Relaxed structures: I4/mmm In(110) on P6/mmm YSi2(11-20)

12 cells of In(110) on 5 of YSi2(11-20), with [2-2-1] along [1-10-2]; the film is strained by +4.3% and +1.3% in the plane and −4.4% along its normal. The learned potential PET-MAD placed the film on the substrate, for up to three pairs of terminations. DFT then relaxed up to 6 Å on each side of the interface, with the rest of the substrate held and the rest of the film rigid, and the same atoms of each slab alone.

The interface (In60Si60Y30), relaxed in r2SCAN+rVV10:
150
Lattice="-7.9507 7.0437 0 -11.926 -7.0437 0 0 0 34.56" pbc="T T F"
Si -9.939 -5.813 6.558
Si -17.892 -1.216 6.562
Si -13.916 -1.216 6.562
Si -9.941 -1.216 6.562
Si -5.966 -1.216 6.562
Si -13.915 1.231 6.558
Si -9.939 1.231 6.558
Si -5.964 1.231 6.558
Si -1.988 1.231 6.558
Si -9.941 5.827 6.562
Y -15.906 -3.511 6.827
Y -11.931 -3.51 6.827
Y -7.955 -3.511 6.827
Y -11.931 3.533 6.827
Y -7.955 3.533 6.827
Y -11.929 -7.038 8.617
Si -13.916 -4.719 8.642
Si -9.941 -4.719 8.642
Si -13.918 -2.314 8.645
Si -9.943 -2.314 8.645
Si -5.967 -2.314 8.645
Y -15.904 0.005 8.617
Y -11.929 0.005 8.617
Y -7.954 0.005 8.617
Y -3.978 0.005 8.617
Si -13.916 2.324 8.642
Si -9.941 2.324 8.642
Si -5.965 2.324 8.642
Si -9.943 4.73 8.645
Si -5.967 4.73 8.645
Y -11.928 -3.518 10.673
Y -7.952 -3.519 10.673
Si -17.886 -1.16 10.663
Si -13.911 -1.16 10.663
Si -9.935 -1.16 10.663
Si -5.96 -1.16 10.663
Si -1.985 -1.16 10.663
Si -17.89 1.167 10.661
Si -13.915 1.167 10.661
Si -9.94 1.167 10.661
Si -5.964 1.167 10.661
Si -1.989 1.167 10.661
Y -11.928 3.525 10.673
Y -7.952 3.525 10.673
Y -3.977 3.525 10.673
Y -15.902 0.007 12.636
Y -11.927 -0.004 12.636
Y -7.949 0.004 12.643
Y -3.975 0 12.64
Y -0.001 0 12.645
Si -13.914 -4.689 12.67
Si -9.929 -4.682 12.664
Si -13.919 -2.363 12.665
Si -9.949 -2.361 12.662
Si -5.965 -2.354 12.67
Si -13.912 2.363 12.666
Si -9.937 2.362 12.659
Si -5.955 2.362 12.666
Si -9.949 4.684 12.666
Si -5.966 4.685 12.66
Y -7.951 3.523 14.63
Si -9.932 -5.845 14.689
Y -15.898 -3.513 14.673
Y -11.931 -3.532 14.65
Y -7.947 -3.509 14.655
Si -17.87 -1.179 14.677
Si -13.899 -1.179 14.682
Si -9.943 -1.194 14.683
Si -5.932 -1.176 14.695
Si -13.934 1.18 14.685
Si -9.955 1.183 14.675
Si -5.953 1.192 14.688
Si -2.017 1.177 14.696
Y -11.932 3.511 14.671
Si -9.95 5.85 14.69
Y -15.919 0.02 16.545
Y -11.91 -0.022 16.53
Y -7.959 0.023 16.477
Y -7.946 7.026 16.474
Y -3.974 -0.003 16.591
Si -9.926 2.346 16.75
Si -5.988 4.693 16.748
Si -13.837 -4.694 16.77
Si -9.939 -4.719 16.798
Si -13.998 -2.297 16.781
Si -9.932 -2.327 16.785
Si -6.049 -2.343 16.772
Si -13.826 2.304 16.78
Si -5.908 2.3 16.804
Si -9.989 4.738 16.807
In -7.945 3.477 18.693
In -7.787 -4.165 18.829
In -12.055 -3.001 18.787
In -4.412 -2.359 19.045
In -3.497 2.264 19.073
In -10.616 -6.047 19.239
In -16.695 -1.788 19.197
In -9.185 -1.113 19.243
In -1.669 -0.535 19.187
In -13.894 -0.05 19.163
In -6.245 0.453 19.184
In -11.088 1.689 19.21
In -9.924 -3.577 21.224
In -5.709 2.885 21.24
In -10.163 4.067 21.233
In -12.947 -5.253 21.295
In -14.449 -2.463 21.272
In -6.875 -1.895 21.294
In -11.574 -0.722 21.302
In -16.203 0.603 21.315
In -8.627 1.237 21.301
In -13.333 2.357 21.285
In -7.24 5.705 21.3
In -3.958 -0.055 21.359
In -10.582 -5.925 23.555
In -7.601 -4.164 23.555
In -12.238 -2.99 23.555
In -4.619 -2.403 23.555
In -16.876 -1.816 23.555
In -9.257 -1.229 23.555
In -1.637 -0.642 23.555
In -13.895 -0.055 23.555
In -6.275 0.532 23.555
In -10.913 1.706 23.555
In -3.294 2.293 23.555
In -7.932 3.467 23.555
In -12.9 -5.343 25.787
In -9.918 -3.582 25.787
In -14.556 -2.408 25.787
In -6.937 -1.821 25.787
In -11.575 -0.647 25.787
In -3.955 -0.06 25.787
In -16.213 0.527 25.787
In -8.593 1.114 25.787
In -13.231 2.288 25.787
In -5.612 2.875 25.787
In -10.25 4.049 25.787
In -7.268 5.81 25.787
In -10.581 -5.926 28.019
In -7.599 -4.165 28.019
In -12.237 -2.991 28.019
In -4.618 -2.404 28.019
In -16.875 -1.817 28.019
In -9.256 -1.23 28.019
In -1.636 -0.643 28.019
In -13.894 -0.056 28.019
In -6.274 0.531 28.019
In -10.912 1.705 28.019
In -3.293 2.292 28.019
In -7.931 3.466 28.019

The strained slab of I4/mmm In(110) alone (In60), relaxed in r2SCAN+rVV10:
60
Lattice="-7.9507 7.0437 0 -11.926 -7.0437 0 0 0 22.4" pbc="T T F"
In -10.794 -6.021 6.681
In -7.428 -4.017 6.681
In -12.324 -3.032 6.659
In -4.61 -2.327 6.678
In -16.926 -1.735 6.694
In -9.249 -1.259 6.694
In -1.706 -0.694 6.674
In -13.87 -0.002 6.658
In -6.254 0.616 6.674
In -10.972 1.617 6.696
In -3.316 2.374 6.694
In -7.934 3.471 6.672
In -9.934 -3.632 8.867
In -14.584 -2.327 8.946
In -3.966 -0.019 8.948
In -16.232 0.621 8.868
In -8.603 1.116 8.929
In -10.27 4.009 8.922
In -12.959 -5.334 8.979
In -6.92 -1.755 8.982
In -11.587 -0.719 8.955
In -13.216 2.297 8.987
In -5.625 2.926 8.958
In -7.322 5.797 8.989
In -10.587 -5.924 11.213
In -7.606 -4.163 11.213
In -12.244 -2.989 11.213
In -4.624 -2.402 11.213
In -16.882 -1.815 11.213
In -9.262 -1.228 11.213
In -1.643 -0.641 11.213
In -13.9 -0.054 11.213
In -6.281 0.533 11.213
In -10.919 1.707 11.213
In -3.299 2.294 11.213
In -7.937 3.468 11.213
In -12.905 -5.342 13.445
In -9.924 -3.581 13.445
In -14.562 -2.407 13.445
In -6.942 -1.82 13.445
In -11.58 -0.646 13.445
In -3.961 -0.059 13.445
In -16.218 0.528 13.445
In -8.599 1.115 13.445
In -13.236 2.289 13.445
In -5.617 2.876 13.445
In -10.255 4.05 13.445
In -7.274 5.811 13.445
In -10.586 -5.925 15.678
In -7.605 -4.164 15.678
In -12.243 -2.99 15.678
In -4.623 -2.403 15.678
In -16.88 -1.816 15.678
In -9.261 -1.229 15.678
In -1.642 -0.642 15.678
In -13.899 -0.055 15.678
In -6.279 0.532 15.678
In -10.917 1.706 15.678
In -3.298 2.293 15.678
In -7.936 3.467 15.678
